Relaxed point defects in ZnIn2SnP4 (I-42m)

Each is one defect in a periodic cell, named by the atoms that it adds and removes. Nearby atoms may have rearranged, and its site needn't be the most stable one. Unless it was free, the lattice is the bulk crystal's, which may come from another functional.

F in place of one P atom (FIn12P23Sn6Zn6, charge +2), loosely relaxed in r2SCAN:
48
Lattice="2.8881 -8.6642 -5.7944 2.8881 8.6642 -5.7944 8.6642 -2.8881 5.7944" pbc="T T T"
In 5.779 -2.937 -8.685
P 7.238 -1.462 -7.206
P 4.328 1.481 -7.234
P 4.259 -4.309 -7.102
Sn 5.904 -5.646 -5.773
Zn 2.907 -2.841 -5.777
Zn 8.686 -2.846 -5.841
Sn 5.768 0.013 -5.771
Sn 11.549 -0.019 -5.794
Sn 5.739 5.748 -5.775
Zn 8.66 2.895 -5.746
P 12.99 -4.353 -4.373
P 7.328 -4.197 -4.352
P 4.277 -1.478 -4.387
P 10.038 -1.492 -4.423
P 7.26 1.504 -4.395
P 4.256 4.235 -4.413
F 4.752 -6.77 -4.067
In 8.718 -5.75 -2.872
In 11.527 -2.878 -2.911
In 5.791 -2.816 -2.86
In 2.875 0.03 -2.894
In 8.661 0.007 -2.896
In 5.759 2.88 -2.873
In 8.62 5.771 -2.919
In 5.851 -8.654 -2.819
In 2.925 -5.697 -2.841
P 10.146 -10.161 -1.409
P 7.185 -7.111 -1.352
P 4.439 -4.357 -1.352
P 10.186 -4.363 -1.351
P 1.402 -1.416 -1.4
P 10.169 1.382 -1.393
P 7.15 4.378 -1.375
P 7.182 -1.356 -1.344
P 4.355 1.372 -1.301
Zn 11.213 5.423 -0.284
Zn 11.574 -0.006 -0.059
Sn 8.669 -2.876 0.008
Zn 5.799 0.003 0.032
Sn 8.628 2.836 -0.017
P 10.216 -7.196 1.34
P 4.336 -1.356 1.349
P 7.172 -4.378 1.385
P 10.196 -1.377 1.354
P 7.162 1.372 1.417
In 8.672 -5.811 2.867
In 8.706 -0.02 2.883

F in place of one P atom (FIn12P23Sn6Zn6), loosely relaxed in r2SCAN:
48
Lattice="2.8881 -8.6642 -5.7944 2.8881 8.6642 -5.7944 8.6642 -2.8881 5.7944" pbc="T T T"
F 6.885 1.083 -9.21
In 5.788 -2.915 -8.715
In 8.659 -0.05 -8.587
In 5.761 2.871 -8.605
P 4.326 -4.27 -7.195
P 7.26 -1.547 -7.151
P 4.246 1.476 -7.165
Zn 2.934 -2.883 -5.875
Zn 8.671 -2.933 -5.802
Sn 5.773 -0.013 -5.805
Sn 5.568 -5.956 -5.631
P 7.256 -4.306 -4.497
P 7.277 1.51 -4.455
P 4.28 4.279 -4.468
P 13.03 -4.3 -4.427
P 4.27 -1.5 -4.432
P 10.048 -1.495 -4.449
In 8.661 -5.731 -2.975
In 5.84 -2.886 -2.977
In 11.537 -2.882 -2.924
In 8.663 0.016 -2.934
In 2.958 0.07 -2.924
In 5.77 2.898 -2.925
P 10.175 -10.119 -1.439
P 7.191 -7.135 -1.411
P 4.44 -4.366 -1.414
P 10.159 -4.389 -1.406
P 1.436 -1.373 -1.443
P 7.163 -1.372 -1.414
P 10.182 1.404 -1.43
P 4.378 1.471 -1.392
P 7.182 4.411 -1.432
Zn 11.308 5.529 -0.265
Zn 5.76 0.054 -0.098
Sn 8.651 2.881 -0.059
Sn 8.664 -8.67 -0.021
Zn 5.789 -5.773 -0.019
Sn 2.888 -2.895 -0.038
Sn 8.678 -2.861 -0.047
Zn 11.528 0.005 -0.025
P 10.245 -7.217 1.329
P 7.187 -4.368 1.342
P 4.338 -1.315 1.318
P 7.16 1.392 1.329
P 10.161 -1.376 1.359
In 8.711 -5.787 2.833
In 5.765 -2.847 2.831
In 8.71 0.077 2.862

F in place of one P atom (FIn12P23Sn6Zn6, charge -2), loosely relaxed in r2SCAN:
48
Lattice="2.8881 -8.6642 -5.7944 2.8881 8.6642 -5.7944 8.6642 -2.8881 5.7944" pbc="T T T"
In 5.797 -2.905 -8.683
In 6.192 2.483 -8.651
P 7.299 -1.484 -7.187
P 4.326 1.469 -7.179
P 4.345 -4.275 -7.147
Zn 2.934 -2.938 -5.76
Zn 8.693 -2.871 -5.817
Sn 5.769 -0.058 -5.781
Zn 2.926 2.897 -5.846
Sn 5.665 -5.937 -5.584
F 3.013 -7.386 -4.691
P 7.306 1.498 -4.474
P 4.297 4.305 -4.464
P 12.981 -4.37 -4.437
P 7.333 -4.243 -4.44
P 4.289 -1.513 -4.358
P 10.111 -1.487 -4.444
In 5.792 2.888 -2.96
In 8.693 -5.713 -2.889
In 5.855 -2.899 -2.889
In 11.577 -2.892 -2.901
In 8.682 -0.002 -2.94
In 2.95 0.069 -2.873
In 5.466 -8.217 -2.805
P 10.104 -10.116 -1.51
P 7.184 -1.351 -1.355
P 1.388 -1.326 -1.395
P 10.189 1.397 -1.431
P 4.428 1.473 -1.396
P 7.166 4.408 -1.437
P 7.281 -7.122 -1.309
P 10.212 -4.379 -1.328
P 4.429 -4.338 -1.345
Zn 11.245 5.616 -0.212
Sn 8.623 2.849 -0.065
Zn 5.862 -5.714 0.002
Sn 8.699 -2.852 0.006
Sn 2.898 -2.805 -0.008
Zn 5.718 0.031 -0.013
Sn 8.796 -8.621 0.051
P 7.196 -4.317 1.427
P 10.207 -1.346 1.374
P 4.181 -1.16 1.427
P 7.149 1.393 1.365
P 10.389 -7.293 1.517
In 5.652 -2.754 2.808
In 8.775 -5.797 2.857
In 8.72 0.075 2.895

F in place of one P atom (FIn12P23Sn6Zn6, charge -1, atomic moments summing to 0.6 μB), loosely relaxed in r2SCAN:
48
Lattice="2.8881 -8.6642 -5.7944 2.8881 8.6642 -5.7944 8.6642 -2.8881 5.7944" pbc="T T T"
F 6.385 0.72 -9.998
In 5.785 -2.907 -8.69
P 7.294 -1.436 -7.252
P 4.304 1.481 -7.213
P 4.352 -4.286 -7.131
Zn 8.683 -2.842 -5.865
Zn 2.942 -2.903 -5.804
Sn 5.779 -0.019 -5.817
Sn 5.694 -5.912 -5.569
P 7.33 -4.224 -4.473
P 10.078 -1.48 -4.458
P 7.285 1.508 -4.458
P 4.279 4.288 -4.461
P 12.946 -4.396 -4.428
P 4.291 -1.489 -4.398
In 5.542 -8.356 -3.016
In 3.096 -5.986 -2.94
In 8.68 -5.712 -2.922
In 5.842 -2.889 -2.925
In 11.547 -2.894 -2.921
In 8.665 -0.001 -2.941
In 2.943 0.055 -2.878
In 5.767 2.892 -2.936
P 10.187 -10.134 -1.394
P 7.193 -7.124 -1.402
P 4.431 -4.379 -1.401
P 10.193 -4.382 -1.355
P 1.411 -1.362 -1.387
P 7.182 -1.374 -1.375
P 4.409 1.448 -1.367
P 10.17 1.386 -1.423
P 7.168 4.401 -1.432
Sn 8.595 2.824 -0.053
Zn 11.339 5.577 -0.092
Sn 8.701 -8.621 -0.014
Zn 5.82 -5.749 -0.012
Sn 2.911 -2.871 -0.019
Sn 8.693 -2.866 -0.001
Zn 5.741 -0.002 -0.034
Zn 11.572 0 -0.048
P 10.304 -7.25 1.412
P 7.191 -4.353 1.397
P 10.195 -1.364 1.376
P 4.275 -1.264 1.392
P 7.135 1.355 1.381
In 8.737 -5.796 2.876
In 5.746 -2.803 2.869
In 8.724 0.06 2.91

F in place of one P atom (FIn12P23Sn6Zn6, charge +1, atomic moments summing to 0.6 μB), loosely relaxed in r2SCAN:
48
Lattice="2.8881 -8.6642 -5.7944 2.8881 8.6642 -5.7944 8.6642 -2.8881 5.7944" pbc="T T T"
In 5.799 -2.895 -8.726
In 8.695 -0.015 -8.535
In 5.771 2.911 -8.537
P 4.298 -4.246 -7.19
P 7.242 -1.512 -7.155
P 4.268 1.46 -7.162
Sn 5.782 -5.764 -5.785
Zn 2.922 -2.874 -5.816
Zn 8.682 -2.889 -5.816
Sn 5.773 -0.003 -5.765
Sn 11.568 -0.001 -5.775
P 7.299 -4.251 -4.415
P 13.019 -4.298 -4.412
P 4.272 -1.497 -4.403
P 10.046 -1.492 -4.427
P 7.29 1.507 -4.426
P 4.284 4.276 -4.446
F 4.326 -7.231 -3.54
In 8.694 -5.745 -2.916
In 5.813 -2.854 -2.91
In 11.528 -2.884 -2.909
In 8.67 0.015 -2.901
In 2.928 0.059 -2.912
In 5.799 2.917 -2.923
P 10.172 -10.111 -1.417
P 7.212 -7.117 -1.352
P 10.175 -4.381 -1.366
P 4.446 -4.348 -1.353
P 1.435 -1.375 -1.415
P 7.176 -1.365 -1.372
P 4.418 1.429 -1.395
P 10.187 1.402 -1.402
P 7.18 4.416 -1.406
Zn 11.275 5.503 -0.285
Zn 5.802 -5.758 0.029
Sn 2.889 -2.874 0.004
Sn 8.681 -2.865 -0.01
Zn 5.782 0.033 -0.028
Zn 11.552 0.005 -0.025
Sn 8.648 2.876 -0.04
P 10.259 -7.215 1.37
P 7.191 -4.361 1.383
P 10.181 -1.369 1.366
P 4.334 -1.298 1.361
P 7.165 1.395 1.363
In 8.71 -5.79 2.86
In 5.762 -2.838 2.857
In 8.709 0.048 2.865

F in place of one P atom (FIn12P23Sn6Zn6, charge +2), loosely relaxed in HSE06:
48
Lattice="2.8881 -8.6642 -5.7944 2.8881 8.6642 -5.7944 8.6642 -2.8881 5.7944" pbc="T T T"
In 5.767 -2.938 -8.697
In 8.85 -0.178 -8.48
In 5.648 3.062 -8.526
P 7.207 -1.504 -7.166
P 4.296 1.447 -7.195
P 4.263 -4.298 -7.144
Sn 5.89 -5.643 -5.822
Zn 8.692 -2.881 -5.796
Zn 2.916 -2.831 -5.798
Sn 5.787 0.024 -5.757
Sn 11.56 -0.016 -5.764
Zn 8.654 2.883 -5.751
Sn 5.747 5.757 -5.756
F 4.76 -6.701 -4.425
P 13 -4.338 -4.37
P 7.307 -4.228 -4.353
P 4.289 -1.464 -4.394
P 10.048 -1.476 -4.406
P 7.262 1.502 -4.377
P 4.279 4.249 -4.398
In 8.698 -5.769 -2.891
In 11.517 -2.889 -2.91
In 5.783 -2.833 -2.883
In 2.885 0.029 -2.901
In 8.663 0.01 -2.881
In 5.767 2.881 -2.86
In 8.655 5.756 -2.906
P 10.143 -10.134 -1.402
P 10.156 -4.366 -1.37
P 4.415 -4.347 -1.354
P 1.428 -1.417 -1.396
P 7.184 -1.382 -1.365
P 10.161 1.404 -1.387
P 7.176 4.374 -1.376
P 7.201 -7.144 -1.348
P 4.355 1.383 -1.332
Zn 11.257 5.47 -0.264
Sn 8.667 -2.878 -0.001
Zn 5.812 0.014 0.009
Zn 11.546 0.003 -0.017
Sn 8.642 2.856 -0.009
P 10.191 -7.162 1.349
P 7.18 -4.374 1.378
P 4.371 -1.383 1.357
P 10.169 -1.396 1.368
P 7.178 1.386 1.408
In 8.658 -5.781 2.884
In 8.696 -0.01 2.88

F in place of one P atom (FIn12P23Sn6Zn6, charge +1, atomic moments summing to 0.6 μB), loosely relaxed in HSE06:
48
Lattice="2.8881 -8.6642 -5.7944 2.8881 8.6642 -5.7944 8.6642 -2.8881 5.7944" pbc="T T T"
In 5.801 -2.892 -8.729
In 8.691 -0.021 -8.528
In 5.77 2.905 -8.532
P 4.306 -4.254 -7.206
P 4.275 1.447 -7.161
P 7.225 -1.503 -7.15
Sn 5.794 -5.748 -5.807
Zn 2.925 -2.87 -5.82
Zn 8.69 -2.891 -5.82
Sn 5.776 0.003 -5.754
Sn 11.575 -0.004 -5.757
Sn 5.773 5.8 -5.769
P 7.295 -4.259 -4.417
P 13.013 -4.304 -4.407
P 4.283 -1.488 -4.396
P 10.052 -1.482 -4.416
P 7.292 1.501 -4.422
P 4.289 4.281 -4.439
F 4.327 -7.236 -3.527
In 8.691 -5.745 -2.917
In 5.812 -2.862 -2.915
In 11.529 -2.883 -2.911
In 8.669 0.015 -2.898
In 2.926 0.056 -2.915
In 5.803 2.913 -2.93
P 10.159 -10.096 -1.424
P 7.232 -7.14 -1.354
P 10.161 -4.367 -1.372
P 4.422 -4.323 -1.352
P 1.445 -1.392 -1.422
P 7.186 -1.387 -1.379
P 4.411 1.439 -1.406
P 10.17 1.426 -1.411
P 7.195 4.396 -1.416
Zn 11.27 5.501 -0.295
Zn 5.802 -5.758 0.014
Sn 8.677 -2.868 -0.001
Zn 5.786 0.034 -0.034
Zn 11.545 0.013 -0.031
Sn 8.649 2.878 -0.029
P 10.261 -7.222 1.381
P 7.189 -4.356 1.387
P 10.176 -1.38 1.367
P 4.331 -1.298 1.373
P 7.171 1.405 1.372
In 8.708 -5.789 2.852
In 5.761 -2.838 2.856
In 8.709 0.043 2.858

F in place of one P atom (FIn12P23Sn6Zn6), relaxed in HSE06:
48
Lattice="2.8881 -8.6642 -5.7944 2.8881 8.6642 -5.7944 8.6642 -2.8881 5.7944" pbc="T T T"
F 6.901 1.096 -9.185
In 5.783 -2.912 -8.724
In 8.663 -0.053 -8.578
In 5.757 2.869 -8.595
P 4.354 -4.29 -7.201
P 7.24 -1.538 -7.153
P 4.254 1.455 -7.165
Zn 2.944 -2.892 -5.884
Zn 8.674 -2.933 -5.81
Sn 5.778 -0.009 -5.789
Sn 5.551 -5.971 -5.614
P 7.245 -4.315 -4.513
P 7.283 1.505 -4.45
P 4.287 4.284 -4.458
P 13.028 -4.297 -4.431
P 4.277 -1.496 -4.43
P 10.052 -1.487 -4.44
In 8.659 -5.721 -2.984
In 5.842 -2.891 -2.986
In 11.533 -2.886 -2.928
In 8.661 0.014 -2.929
In 2.964 0.073 -2.924
In 5.772 2.889 -2.93
P 10.16 -10.096 -1.453
P 1.448 -1.39 -1.458
P 7.22 -7.15 -1.418
P 10.146 -4.379 -1.405
P 4.418 -4.339 -1.419
P 7.172 -1.393 -1.415
P 10.164 1.426 -1.431
P 4.358 1.498 -1.392
P 7.194 4.391 -1.443
Zn 11.31 5.538 -0.283
Zn 5.755 0.058 -0.106
Sn 8.668 -8.672 -0.003
Zn 5.789 -5.774 -0.038
Sn 2.882 -2.886 -0.023
Sn 8.677 -2.864 -0.033
Zn 11.528 0.009 -0.031
Sn 8.646 2.884 -0.042
P 10.248 -7.226 1.338
P 7.183 -4.367 1.343
P 4.332 -1.317 1.327
P 7.159 1.396 1.338
P 10.162 -1.385 1.363
In 8.706 -5.79 2.825
In 5.762 -2.847 2.828
In 8.718 0.079 2.856

F in place of one P atom (FIn12P23Sn6Zn6, charge -1, atomic moments summing to 0.6 μB), loosely relaxed in HSE06:
48
Lattice="2.8881 -8.6642 -5.7944 2.8881 8.6642 -5.7944 8.6642 -2.8881 5.7944" pbc="T T T"
F 6.392 0.736 -9.996
In 5.783 -2.905 -8.691
P 7.273 -1.425 -7.246
P 4.315 1.466 -7.212
P 4.374 -4.311 -7.141
Zn 8.688 -2.845 -5.872
Zn 2.947 -2.912 -5.817
Sn 5.776 -0.018 -5.8
Sn 5.681 -5.916 -5.546
P 7.327 -4.236 -4.481
P 10.083 -1.472 -4.451
P 7.286 1.502 -4.457
P 4.285 4.298 -4.456
P 12.952 -4.39 -4.423
P 4.296 -1.493 -4.391
In 5.542 -8.368 -3.002
In 3.092 -5.981 -2.933
In 8.673 -5.71 -2.925
In 5.846 -2.9 -2.933
In 11.546 -2.893 -2.922
In 8.667 0.001 -2.939
In 2.951 0.058 -2.879
In 5.766 2.885 -2.944
P 10.17 -10.115 -1.407
P 7.212 -7.146 -1.41
P 4.415 -4.363 -1.405
P 10.178 -4.371 -1.359
P 1.423 -1.374 -1.4
P 7.192 -1.391 -1.383
P 10.155 1.407 -1.425
P 4.391 1.476 -1.364
P 7.18 4.378 -1.444
Zn 11.57 0.002 -0.052
Zn 11.348 5.593 -0.098
Sn 8.703 -8.622 -0.001
Zn 5.826 -5.75 -0.026
Sn 2.909 -2.866 -0.011
Sn 8.689 -2.868 0.007
Zn 5.738 0.003 -0.041
Sn 8.598 2.832 -0.036
P 10.302 -7.259 1.416
P 7.194 -4.35 1.405
P 10.191 -1.375 1.381
P 4.268 -1.268 1.399
P 7.135 1.367 1.386
In 8.738 -5.799 2.869
In 5.743 -2.804 2.864
In 8.724 0.059 2.902

F in place of one P atom (FIn12P23Sn6Zn6, charge -2), loosely relaxed in HSE06:
48
Lattice="2.8881 -8.6642 -5.7944 2.8881 8.6642 -5.7944 8.6642 -2.8881 5.7944" pbc="T T T"
In 5.797 -2.899 -8.682
In 6.18 2.48 -8.644
P 4.364 -4.292 -7.156
P 7.294 -1.48 -7.185
P 4.332 1.456 -7.174
Zn 2.936 -2.947 -5.768
Zn 8.698 -2.876 -5.811
Sn 5.774 -0.06 -5.779
Zn 2.926 2.9 -5.841
Sn 5.664 -5.949 -5.584
F 2.986 -7.374 -4.677
P 7.304 1.488 -4.475
P 4.308 4.319 -4.456
P 12.982 -4.369 -4.432
P 7.322 -4.258 -4.445
P 4.3 -1.511 -4.358
P 10.124 -1.47 -4.437
In 5.799 2.886 -2.965
In 8.689 -5.713 -2.895
In 5.856 -2.907 -2.894
In 11.577 -2.89 -2.9
In 8.684 -0.001 -2.936
In 2.954 0.065 -2.879
In 5.458 -8.208 -2.783
P 10.093 -10.096 -1.516
P 4.41 -4.329 -1.356
P 7.198 -1.368 -1.362
P 1.405 -1.34 -1.402
P 10.178 1.416 -1.432
P 4.419 1.486 -1.406
P 7.184 4.396 -1.446
P 7.297 -7.134 -1.316
P 10.201 -4.372 -1.338
Zn 11.253 5.629 -0.212
Sn 8.625 2.855 -0.053
Zn 5.862 -5.713 -0.009
Sn 8.696 -2.862 0.008
Sn 2.905 -2.802 -0.001
Zn 5.714 0.027 -0.019
Sn 8.798 -8.611 0.058
P 7.199 -4.312 1.436
P 10.194 -1.362 1.378
P 4.163 -1.159 1.438
P 7.153 1.4 1.368
P 10.382 -7.301 1.529
In 5.65 -2.746 2.8
In 8.775 -5.796 2.852
In 8.722 0.076 2.889
